Relaxed structures from a DFT study of these cases:
- bulk tetragonal (P4mm) BaTiO3; stress-free
- bulk fcc Pt; stress-free
- a shorted capacitor of tetragonal (P4mm) BaTiO3 (001) between Pt(001) electrodes; 9 cation planes thick, ending in TiO2, fcc Pt strained to fit the film, abrupt single-domain model

They can include metastable forms, forms that only their symmetry keeps from distorting, and reference structures, such as a clean host or a free molecule. Many lattices were held, and may come from another functional. Learned potentials proposed many of the starting structures, and made any amorphous part.

A periodic stack of film and electrode (4 Ba, 14 O, 10 Pt and 5 Ti atoms), relaxed in r2SCAN+rVV10 with its third lattice vector free:
33
Lattice="3.9652 0 0 0 3.9652 0 0 0 27.9789" pbc="T T T"
O 1.983 0 1.98
O 0 1.983 1.98
Ti 1.983 1.983 1.991
Ba 0 0 3.982
O 1.983 1.983 3.975
O 1.983 0 5.978
O 0 1.983 5.978
Ti 1.983 1.983 5.986
Ba 0 0 7.978
O 1.983 1.983 7.974
O 1.983 0 9.973
O 0 1.983 9.973
Ti 1.983 1.983 9.976
Ba 0 0 11.968
O 1.983 1.983 11.969
O 1.983 0 13.897
O 0 1.983 13.897
Ti 1.983 1.983 13.953
Pt 1.983 0 16.018
Pt 0 1.983 16.018
Pt 0 0 18.042
Pt 1.983 1.983 18.003
Pt 1.983 0 19.967
Pt 0 1.983 19.967
Pt 0 0 21.894
Pt 1.983 1.983 21.933
Pt 1.983 0 23.916
Pt 0 1.983 23.916
O 1.983 0 26.034
O 0 1.983 26.034
Ti 1.983 1.983 25.986
Ba 0 0 27.97
O 1.983 1.983 27.957
